Relaxed structures from a DFT study of the Te vacancy at the coherent twin boundary on (111) in CdTe (F-43m)

They can include metastable forms and reference structures, such as a clean host or a free molecule. Learned potentials proposed many of the starting structures, and made any amorphous part.

A guest at one site (Cd120Te119), relaxed in r2SCAN:
239
Lattice="13.9106 -8.0313 0 0 16.0625 0 0 0 37.8799" pbc="T T T"
Cd 6.964 -3.989 0.014
Cd 11.613 -3.999 0.048
Cd 9.272 0.022 0.002
Cd 2.319 4.042 0.021
Cd 6.935 4.032 0.048
Cd 11.583 4.042 0.014
Cd 9.276 8.053 0.002
Cd 0.01 0.026 0.053
Cd 4.627 0.026 0.053
Cd 2.319 12.112 0.088
Te 9.275 0.029 2.842
Te -0.001 8.085 2.836
Te 4.638 8.085 2.836
Te 9.272 8.06 2.843
Te 6.969 -3.984 2.855
Te 11.639 -4.004 2.895
Te 0.013 0.033 2.903
Te 4.624 0.033 2.903
Te 6.909 4.027 2.895
Te 11.578 4.047 2.855
Te 2.319 4.059 2.866
Te 2.318 12.173 2.942
Cd 9.291 -5.326 3.799
Cd 6.962 -1.305 3.807
Cd 11.6 -1.305 3.78
Cd 9.257 2.705 3.799
Cd 2.318 6.749 3.78
Cd 6.948 6.726 3.781
Cd 11.586 6.726 3.807
Cd 0.005 10.759 3.793
Cd 4.632 10.758 3.793
Cd 0.054 2.693 3.894
Cd 4.583 2.693 3.894
Cd 2.318 -1.215 4.018
Te 9.312 -5.332 6.641
Te 6.944 -1.308 6.643
Te 11.592 -1.286 6.619
Te 9.235 2.7 6.641
Te 2.318 6.745 6.611
Te 6.955 6.745 6.619
Te 11.603 6.723 6.643
Te 0 10.768 6.637
Te 4.637 10.768 6.636
Te 0.103 2.688 6.755
Te 4.534 2.688 6.756
Te 2.318 -1.007 6.886
Cd 4.558 -2.599 7.522
Cd 0.079 13.464 7.523
Cd 11.638 -6.66 7.609
Cd 9.279 -2.643 7.557
Cd 13.905 -2.624 7.564
Cd 6.91 1.371 7.609
Cd 11.58 1.392 7.572
Cd 4.642 5.407 7.564
Cd 9.268 5.388 7.557
Cd 2.319 9.41 7.566
Cd 6.968 9.423 7.572
Cd 2.318 1.715 8.412
Te 11.871 -6.634 10.436
Te 4.718 -2.72 10.391
Te 9.265 -2.692 10.405
Te 11.497 1.294 10.416
Te 6.677 1.397 10.436
Te 0.052 5.313 10.4
Te 4.585 5.313 10.4
Te 9.283 5.34 10.405
Te 13.83 5.311 10.392
Te 7.051 9.326 10.416
Te 2.319 9.418 10.416
Cd 0.705 2.531 10.956
Cd 3.934 2.531 10.956
Cd 9.429 -5.39 11.317
Cd 11.615 -1.407 11.338
Cd 9.119 2.641 11.318
Cd 13.828 2.615 11.347
Cd 6.933 6.625 11.338
Cd 2.319 6.737 11.326
Cd 4.72 10.646 11.348
Cd 6.99 -1.26 11.356
Cd 11.558 6.771 11.356
Cd 2.319 14.05 11.56
Te 0.105 2.609 13.895
Te 4.532 2.609 13.896
Te 6.969 -1.373 14.187
Te 11.617 -1.387 14.175
Te 9.235 2.626 14.158
Te 13.897 2.643 14.187
Te 2.319 6.647 14.175
Te 6.931 6.645 14.175
Te 11.578 6.658 14.187
Te 4.651 10.675 14.188
Te 9.313 10.657 14.158
Te 2.319 14.688 14.25
Cd 11.707 -4.11 14.989
Cd 6.84 3.921 14.989
Cd 13.875 -7.99 15.071
Cd 4.673 0.041 15.072
Cd 9.296 -0.047 15.126
Cd 2.318 3.93 15.081
Cd 11.557 3.97 15.111
Cd 0.019 7.99 15.13
Cd 4.618 7.99 15.13
Cd 9.252 7.984 15.126
Cd 6.991 12.001 15.111
Cd 2.319 11.978 15.164
Te 11.631 -4.072 17.862
Te 4.635 -0.018 17.918
Te 2.318 3.979 17.918
Te 6.916 3.959 17.862
Te 0.002 16.045 17.918
Te 9.283 -0.034 17.964
Te 11.574 3.985 17.952
Te 0.001 8.001 17.971
Te 4.636 8.001 17.971
Te 9.264 7.998 17.964
Te 2.319 12.012 17.99
Te 6.973 12.016 17.952
Cd 9.324 -2.73 18.864
Cd 2.318 1.313 18.893
Cd 6.953 1.311 18.892
Cd 11.595 1.312 18.917
Cd 0 5.31 18.887
Cd 4.637 5.31 18.887
Cd 9.224 5.302 18.864
Cd 13.894 5.339 18.886
Cd 2.318 9.329 18.933
Cd 6.952 9.343 18.917
Cd 11.595 9.342 18.892
Cd 4.654 13.37 18.886
Te 9.291 -2.705 21.716
Te 2.318 1.316 21.736
Te 6.955 1.318 21.735
Te 0.001 5.326 21.733
Te 4.635 5.326 21.733
Te 9.256 5.326 21.716
Te 13.906 5.34 21.733
Te 11.592 9.349 21.735
Te 4.642 13.371 21.733
Te 11.592 1.32 21.758
Te 2.318 9.35 21.77
Te 6.955 9.351 21.758
Cd 6.972 -1.364 22.679
Cd 11.598 -1.363 22.696
Cd 0 2.653 22.696
Cd 4.636 2.653 22.696
Cd 9.269 2.66 22.698
Cd 13.908 2.667 22.703
Cd 2.318 6.663 22.697
Cd 6.95 6.668 22.696
Cd 11.576 6.667 22.678
Cd 4.639 10.699 22.703
Cd 9.278 10.691 22.698
Cd 2.318 14.703 22.692
Te 6.96 -1.349 25.526
Te 11.594 -1.349 25.54
Te 0.002 2.665 25.54
Te 4.635 2.665 25.54
Te 9.271 2.669 25.541
Te 13.909 2.673 25.546
Te 2.318 6.68 25.541
Te 6.953 6.683 25.54
Te 11.587 6.682 25.526
Te 4.638 10.704 25.546
Te 9.276 10.7 25.541
Te 2.318 14.715 25.536
Cd 11.595 -4.025 26.5
Cd 4.641 -0.013 26.495
Cd 9.273 -0.01 26.497
Cd 2.318 4.005 26.505
Cd 6.952 4.006 26.5
Cd 11.588 4.011 26.502
Cd 0.002 8.024 26.499
Cd 4.635 8.024 26.499
Cd 9.274 8.022 26.497
Cd 13.906 8.018 26.495
Cd 2.318 12.041 26.503
Cd 6.959 12.042 26.502
Te 13.908 -8.031 29.347
Te 11.595 -4.013 29.348
Te 4.639 0 29.347
Te 9.272 0.002 29.347
Te 6.952 4.018 29.348
Te 0.001 8.037 29.349
Te 4.636 8.037 29.349
Te 9.276 8.033 29.347
Te 6.958 -4.011 29.351
Te 2.318 4.022 29.354
Te 11.589 4.02 29.351
Te 2.318 12.053 29.351
Cd 9.278 -5.352 30.303
Cd 2.319 -1.333 30.307
Cd 6.956 -1.335 30.314
Cd 11.593 -1.335 30.301
Cd 0.002 2.678 30.304
Cd 4.635 2.678 30.304
Cd 9.27 2.68 30.303
Cd 2.318 6.701 30.313
Cd 6.955 6.697 30.301
Cd 11.592 6.696 30.314
Cd -0.001 10.715 30.305
Cd 4.638 10.715 30.305
Te 9.282 -5.342 33.146
Te 11.594 -1.324 33.144
Te 0.003 2.691 33.148
Te 4.634 2.691 33.148
Te 9.265 2.689 33.146
Te 6.954 6.707 33.144
Te -0.001 10.73 33.148
Te 4.638 10.73 33.148
Te 2.318 -1.323 33.152
Te 6.958 -1.327 33.159
Te 2.318 6.721 33.158
Te 11.59 6.704 33.159
Cd 11.599 -6.679 34.112
Cd 4.635 -2.659 34.116
Cd 9.281 -2.667 34.107
Cd 2.318 1.353 34.11
Cd 6.949 1.353 34.112
Cd 11.59 1.356 34.091
Cd 0.002 5.37 34.101
Cd 4.635 5.37 34.101
Cd 9.266 5.365 34.107
Cd 2.318 9.403 34.117
Cd 6.958 9.387 34.091
Cd 0.002 13.404 34.116
Te 11.588 1.367 36.932
Te 0.003 5.383 36.945
Te 4.634 5.383 36.945
Te 6.96 9.399 36.932
Te 11.605 -6.672 36.957
Te 9.294 -2.663 36.952
Te 4.638 -2.647 36.963
Te 2.318 1.363 36.955
Te 6.942 1.359 36.957
Te 9.254 5.368 36.952
Te 2.318 9.438 36.963
Te -0.001 13.416 36.963
Cd 0.003 8.069 37.876
Cd 4.634 8.069 37.876

A guest at one site (Cd120Te119), relaxed in r2SCAN:
239
Lattice="13.9106 -8.0313 0 0 16.0625 0 0 0 37.8799" pbc="T T T"
Cd 11.614 -4.065 0.014
Cd 9.283 -0.046 0.025
Cd 11.571 3.966 0.014
Cd 0.009 7.977 0.009
Cd 9.265 7.977 0.009
Cd 13.901 7.986 0.025
Cd 4.637 -0.006 0.072
Cd 2.386 3.927 0.177
Cd 6.888 3.927 0.177
Te 4.637 7.993 2.827
Te 2.302 11.986 2.836
Te 6.972 11.986 2.836
Te 11.621 -4.073 2.856
Te 4.637 0.009 2.924
Te 9.266 -0.024 2.857
Te 11.564 3.958 2.856
Te 0.022 7.964 2.85
Te 9.252 7.964 2.851
Te 0.008 16.039 2.857
Te 2.509 3.847 3.046
Te 6.765 3.847 3.046
Cd 2.349 6.583 3.728
Cd 6.925 6.583 3.728
Cd 6.942 -1.402 3.767
Cd 11.58 -1.381 3.76
Cd 13.895 2.619 3.788
Cd 0.046 2.673 3.824
Cd 9.228 2.673 3.824
Cd 11.605 6.65 3.76
Cd 9.29 10.65 3.788
Cd 4.637 10.673 3.773
Cd 2.332 14.661 3.767
Cd 4.637 2.399 4.603
Te 9.374 -5.302 6.626
Te 2.357 -1.273 6.596
Te 6.917 -1.273 6.596
Te 11.618 -1.325 6.604
Te 13.811 2.728 6.626
Te 2.258 6.743 6.591
Te 7.016 6.743 6.591
Te 11.567 6.706 6.604
Te 4.637 10.672 6.612
Te 0.271 2.613 6.651
Te 9.003 2.614 6.651
Cd 3.027 1.506 7.174
Cd 6.246 1.506 7.173
Cd 11.743 -6.668 7.538
Cd 9.264 -2.593 7.546
Cd 11.441 1.364 7.539
Cd 2.235 9.441 7.549
Cd 7.039 9.442 7.548
Cd 4.637 13.366 7.488
Cd 0.01 13.469 7.545
Cd 13.9 -2.748 7.56
Cd 9.284 5.284 7.56
Cd 4.637 6.018 7.799
Te 2.411 1.408 10.118
Te 6.863 1.408 10.117
Te 4.637 -2.657 10.345
Te 11.631 -6.645 10.383
Te 9.254 -2.617 10.388
Te 13.908 -2.636 10.399
Te 11.554 1.386 10.383
Te 9.277 5.396 10.399
Te 2.304 9.417 10.395
Te 6.97 9.417 10.394
Te 0.02 13.446 10.388
Te 4.637 5.38 10.489
Cd 2.358 -1.219 11.232
Cd 6.916 -1.219 11.232
Cd 0.106 2.685 11.242
Cd 9.168 2.684 11.242
Cd 9.301 -5.3 11.324
Cd 11.578 -1.293 11.332
Cd 13.883 2.731 11.324
Cd 11.606 6.738 11.332
Cd 4.637 10.752 11.337
Cd 4.637 2.603 11.361
Cd 2.293 6.752 11.367
Cd 6.981 6.752 11.367
Te 2.327 -1.279 14.096
Te 6.947 -1.279 14.096
Te 0.032 2.691 14.103
Te 9.242 2.691 14.103
Te 9.286 -5.312 14.165
Te 11.594 -1.303 14.172
Te 4.637 2.716 14.176
Te 13.899 2.72 14.165
Te 2.313 6.737 14.201
Te 6.961 6.737 14.201
Te 11.591 6.728 14.172
Te 4.637 10.751 14.173
Cd 11.63 -3.995 15.085
Cd 6.962 -3.949 15.083
Cd 0.015 0.029 15.103
Cd 4.637 0.026 15.11
Cd 9.259 0.029 15.103
Cd 13.9 0.048 15.133
Cd 2.306 4.047 15.119
Cd 6.968 4.047 15.119
Cd 11.554 4.037 15.085
Cd 4.637 8.078 15.138
Cd 9.285 8.079 15.133
Cd 2.312 12.114 15.083
Te 6.958 -3.982 17.934
Te 11.606 -3.997 17.936
Te 0.004 0.021 17.946
Te 9.27 0.021 17.946
Te 11.578 4.035 17.936
Te 2.316 12.08 17.934
Te 4.637 0.02 17.951
Te 13.907 0.028 17.973
Te 2.319 4.036 17.961
Te 6.955 4.036 17.961
Te 4.637 8.061 17.977
Te 9.278 8.059 17.973
Cd 11.603 -6.667 18.911
Cd 4.637 -2.659 18.907
Cd 9.284 -2.661 18.895
Cd 2.319 1.356 18.911
Cd 6.954 1.356 18.911
Cd 11.581 1.365 18.911
Cd 0.001 5.376 18.917
Cd 4.637 5.377 18.914
Cd 9.273 5.376 18.917
Cd 13.901 5.37 18.895
Cd 2.315 9.409 18.91
Cd 6.959 9.409 18.91
Te 9.277 -2.669 21.742
Te 13.908 5.362 21.742
Te 11.597 -6.682 21.755
Te 4.637 -2.669 21.751
Te 2.319 1.347 21.754
Te 6.954 1.347 21.754
Te 11.587 1.35 21.755
Te 0 5.364 21.76
Te 4.637 5.364 21.758
Te 9.273 5.364 21.76
Te 2.317 9.385 21.755
Te 6.957 9.385 21.755
Cd 9.277 -5.343 22.71
Cd 2.315 -1.333 22.705
Cd 6.959 -1.333 22.705
Cd 11.589 -1.329 22.708
Cd 0.003 2.685 22.715
Cd 4.637 2.685 22.712
Cd 9.27 2.685 22.715
Cd 13.907 2.688 22.71
Cd 2.319 6.706 22.709
Cd 6.955 6.706 22.709
Cd 11.595 6.702 22.708
Cd 4.637 10.718 22.713
Te 6.958 -1.341 25.55
Te 11.591 -1.342 25.552
Te 0.002 2.67 25.558
Te 4.637 2.672 25.555
Te 9.272 2.67 25.558
Te 13.908 2.673 25.554
Te 2.32 6.69 25.553
Te 6.953 6.69 25.553
Te 11.593 6.689 25.552
Te 4.637 10.704 25.556
Te 9.275 10.704 25.554
Te 2.315 14.721 25.55
Cd 11.595 -4.019 26.512
Cd 4.637 -0.008 26.512
Cd 9.275 -0.007 26.524
Cd 2.319 4.012 26.514
Cd 6.954 4.012 26.514
Cd 11.589 4.012 26.512
Cd 0 8.025 26.513
Cd 4.637 8.026 26.52
Cd 9.273 8.025 26.513
Cd 13.909 8.024 26.524
Cd 2.317 12.044 26.51
Cd 6.956 12.044 26.51
Te 11.596 -4.034 29.36
Te 4.637 -0.02 29.362
Te 9.282 -0.023 29.374
Te 2.319 3.995 29.363
Te 6.955 3.995 29.363
Te 11.588 3.997 29.36
Te 0.005 8.01 29.362
Te 4.637 8.014 29.369
Te 9.269 8.01 29.362
Te 13.902 8.008 29.374
Te 2.318 12.034 29.358
Te 6.956 12.034 29.358
Cd 6.956 -1.355 30.324
Cd 11.604 -1.363 30.332
Cd 0.001 2.657 30.323
Cd 4.637 2.656 30.32
Cd 9.273 2.657 30.323
Cd 2.32 6.669 30.324
Cd 6.953 6.669 30.324
Cd 11.58 6.668 30.332
Cd 0 10.69 30.306
Cd 4.637 10.697 30.313
Cd 9.274 10.69 30.306
Cd 2.318 14.708 30.324
Te -0.001 10.68 33.147
Te 9.275 10.68 33.147
Te 6.959 -1.365 33.168
Te 11.622 -1.386 33.177
Te 0 2.642 33.167
Te 4.637 2.642 33.164
Te 9.274 2.642 33.167
Te 11.562 6.645 33.177
Te 2.325 6.653 33.169
Te 6.949 6.653 33.169
Te 4.637 10.694 33.156
Te 2.315 14.697 33.168
Cd 9.284 -2.707 34.105
Cd 2.319 1.311 34.128
Cd 6.955 1.311 34.128
Cd 11.598 1.299 34.102
Cd 4.637 5.31 34.138
Cd 13.901 5.324 34.105
Cd 2.32 9.34 34.088
Cd 6.954 9.34 34.088
Cd 11.587 9.33 34.102
Cd 4.637 13.368 34.132
Cd 0.028 5.304 34.166
Cd 9.246 5.304 34.166
Te 9.293 -2.721 36.947
Te 11.602 1.287 36.943
Te 13.891 5.31 36.947
Te 2.317 9.331 36.928
Te 6.957 9.331 36.928
Te 11.583 9.319 36.943
Te 2.316 1.299 36.974
Te 6.958 1.299 36.974
Te 0.069 5.272 37.017
Te 4.637 5.298 36.988
Te 9.205 5.272 37.018
Te 4.637 13.373 36.977
Cd 4.637 7.996 37.869
Cd 2.312 12.007 37.876
Cd 6.962 12.007 37.876

A guest at one site (Cd120Te119), relaxed in r2SCAN:
239
Lattice="13.9106 -8.0313 0 0 16.0625 0 0 0 37.8799" pbc="T T T"
Cd 11.578 -4.029 0.008
Cd 4.62 -0.011 0.011
Cd 9.256 -0.009 0.012
Cd 13.901 -0.015 0.019
Cd 2.301 4.007 0.011
Cd 6.941 4.007 0.012
Cd 11.567 3.999 0.02
Cd 4.621 8.021 0.012
Cd 9.247 8.018 0.02
Cd 13.893 8.021 0.003
Cd 2.3 12.041 0.008
Cd 6.937 12.046 0.019
Te 13.88 8.014 2.847
Te 11.57 -4.039 2.852
Te 4.609 -0.016 2.855
Te 9.249 -0.017 2.858
Te 13.901 -0.029 2.864
Te 2.29 4 2.855
Te 6.931 4.002 2.858
Te 11.547 3.985 2.865
Te 4.609 8.018 2.857
Te 9.224 8.008 2.865
Te 2.287 12.04 2.852
Te 6.925 12.054 2.864
Cd 13.888 -5.377 3.817
Cd 11.57 -1.36 3.799
Cd 6.928 -1.332 3.84
Cd 9.228 2.647 3.844
Cd 4.612 2.663 3.795
Cd 13.882 2.656 3.794
Cd 2.311 6.666 3.84
Cd 6.906 6.668 3.844
Cd 11.558 6.673 3.786
Cd 4.607 10.7 3.799
Cd 9.241 10.694 3.794
Cd 2.287 14.716 3.817
Te 11.56 -1.364 6.639
Te 13.877 2.645 6.636
Te 4.596 2.654 6.641
Te 11.551 6.669 6.626
Te 4.599 10.694 6.639
Te 9.229 10.696 6.636
Te 13.888 -5.381 6.659
Te 6.913 -1.309 6.688
Te 9.191 2.631 6.693
Te 2.322 6.642 6.688
Te 6.874 6.645 6.693
Te 2.283 14.718 6.66
Cd 9.228 -2.685 7.59
Cd 13.879 -2.696 7.603
Cd 2.304 1.331 7.645
Cd 11.55 1.318 7.585
Cd 9.234 5.332 7.575
Cd 13.872 5.328 7.574
Cd 2.288 9.334 7.591
Cd 6.916 9.344 7.585
Cd 11.55 9.35 7.574
Cd 4.605 13.368 7.603
Cd 6.852 1.349 7.751
Cd 4.594 5.261 7.751
Te 9.216 -2.678 10.438
Te 13.899 -2.702 10.442
Te 11.527 1.315 10.432
Te 9.244 5.337 10.421
Te 13.865 5.313 10.42
Te 2.289 9.32 10.438
Te 6.903 9.324 10.432
Te 11.533 9.35 10.419
Te 4.61 13.386 10.442
Te 2.327 1.343 10.5
Te 6.721 1.421 10.623
Te 4.591 5.11 10.623
Cd 9.173 2.647 11.311
Cd 6.88 6.619 11.311
Cd 13.863 -5.403 11.357
Cd 11.57 -1.376 11.351
Cd 6.931 -1.3 11.401
Cd 13.869 2.634 11.364
Cd 2.34 6.652 11.403
Cd 11.564 6.676 11.369
Cd 4.593 10.707 11.351
Cd 9.216 10.693 11.364
Cd 2.254 14.707 11.356
Cd 4.4 2.541 12.171
Te 9.271 -5.248 14.202
Te 2.354 -1.262 14.186
Te 11.599 -1.318 14.193
Te 6.766 -1.136 14.227
Te 9.355 2.638 14.173
Te 0.085 2.669 14.186
Te 2.398 6.424 14.228
Te 11.568 6.678 14.208
Te 6.963 6.78 14.173
Te 0.092 10.653 14.202
Te 4.659 10.702 14.193
Cd 2.831 3.48 14.743
Cd 4.435 0.7 14.751
Cd 11.674 -3.996 15.12
Cd 6.913 -3.87 15.11
Cd 9.22 -0.061 15.137
Cd 11.695 3.981 15.131
Cd 0.106 7.921 15.109
Cd 4.556 8.012 15.135
Cd 13.897 8.024 15.105
Cd 9.295 8.136 15.13
Cd 2.377 12.107 15.121
Cd 7.533 4.348 15.349
Te 4.648 0.128 17.687
Te 2.434 3.96 17.682
Te 6.984 -3.957 17.949
Te 0.066 8.026 17.949
Te 11.65 -4.012 17.958
Te 0.045 0.025 17.957
Te 9.313 0.008 17.97
Te 6.989 4.035 18.039
Te 11.631 4.022 17.972
Te 4.664 8.06 17.969
Te 9.299 8.061 17.971
Te 2.351 12.094 17.959
Cd 4.665 -2.53 18.776
Cd 0.142 5.303 18.775
Cd 11.641 -6.688 18.913
Cd 9.331 -2.67 18.91
Cd 6.943 1.288 18.862
Cd 11.65 1.333 18.899
Cd 2.394 1.384 18.869
Cd 4.585 5.367 18.861
Cd 9.337 5.39 18.949
Cd 2.354 9.415 18.909
Cd 6.979 9.421 18.899
Cd 0.03 13.425 18.913
Te 4.668 -2.614 21.649
Te 0.071 5.349 21.648
Te 9.311 -2.667 21.748
Te 6.972 1.35 21.708
Te 11.629 1.34 21.74
Te 2.352 1.358 21.706
Te 4.655 5.362 21.707
Te 2.346 9.396 21.748
Te 6.975 9.4 21.74
Te 11.622 -6.678 21.754
Te 9.306 5.372 21.775
Te 0.028 13.403 21.754
Cd 9.301 -5.343 22.701
Cd 11.665 -1.355 22.65
Cd 2.359 -1.317 22.673
Cd 6.981 -1.323 22.678
Cd 0.04 2.7 22.674
Cd 4.661 2.691 22.682
Cd 9.298 2.672 22.674
Cd 2.345 6.706 22.677
Cd 6.963 6.715 22.673
Cd 11.63 6.714 22.716
Cd 0.024 10.725 22.701
Cd 4.66 10.778 22.65
Te 9.291 -5.345 25.541
Te 2.342 -1.324 25.519
Te 6.974 -1.329 25.52
Te 11.625 -1.339 25.502
Te 0.025 2.69 25.519
Te 4.657 2.688 25.524
Te 9.289 2.681 25.52
Te 2.337 6.703 25.52
Te 6.966 6.703 25.52
Te 0.018 10.718 25.541
Te 4.653 10.737 25.503
Te 11.611 6.703 25.553
Cd 6.969 -4.004 26.488
Cd 11.616 -4.008 26.486
Cd 0.026 0.015 26.487
Cd 4.658 0.011 26.486
Cd 9.304 -0.001 26.469
Cd 2.339 4.028 26.486
Cd 6.974 4.026 26.485
Cd 11.604 4.018 26.492
Cd 0.017 8.036 26.487
Cd 9.282 8.039 26.492
Cd 4.651 8.057 26.469
Cd 2.338 12.063 26.486
Te 6.961 -4.011 29.336
Te 11.601 -4.013 29.335
Te 0.009 0.005 29.336
Te 4.645 0.004 29.335
Te 9.285 0 29.322
Te 2.326 4.02 29.335
Te 6.964 4.02 29.334
Te 11.597 4.017 29.34
Te 0.007 8.033 29.336
Te 4.643 8.04 29.322
Te 9.277 8.034 29.34
Te 2.325 12.052 29.335
Cd 9.28 -5.35 30.29
Cd 2.326 -1.334 30.294
Cd 6.966 -1.333 30.288
Cd 11.598 -1.336 30.293
Cd 0.008 2.681 30.294
Cd 4.645 2.681 30.29
Cd 9.279 2.674 30.291
Cd 2.329 6.699 30.288
Cd 6.956 6.698 30.291
Cd 11.599 6.696 30.289
Cd 0.007 10.711 30.29
Cd 4.642 10.712 30.293
Te 13.904 -5.359 33.137
Te 6.952 -1.34 33.132
Te 11.586 -1.341 33.135
Te 4.632 2.674 33.134
Te 9.269 2.671 33.135
Te 13.906 2.673 33.135
Te 2.315 6.69 33.132
Te 6.948 6.691 33.135
Te 11.587 6.689 33.134
Te 4.632 10.704 33.135
Te 9.268 10.706 33.135
Te 2.312 14.72 33.137
Cd 9.268 -2.68 34.093
Cd 13.906 -2.68 34.087
Cd 2.314 1.335 34.09
Cd 6.949 1.335 34.093
Cd 11.588 1.334 34.095
Cd 13.902 5.348 34.093
Cd 4.631 5.35 34.092
Cd 9.267 5.35 34.087
Cd 2.313 9.366 34.093
Cd 6.95 9.368 34.095
Cd 11.583 9.365 34.093
Cd 4.633 13.383 34.087
Te 9.259 -2.686 36.937
Te 13.895 -2.688 36.931
Te 2.303 1.329 36.934
Te 6.939 1.33 36.937
Te 11.581 1.324 36.94
Te 4.621 5.344 36.937
Te 9.257 5.345 36.933
Te 13.886 5.341 36.938
Te 2.303 9.361 36.937
Te 6.937 9.367 36.94
Te 11.568 9.355 36.937
Te 4.62 13.377 36.932
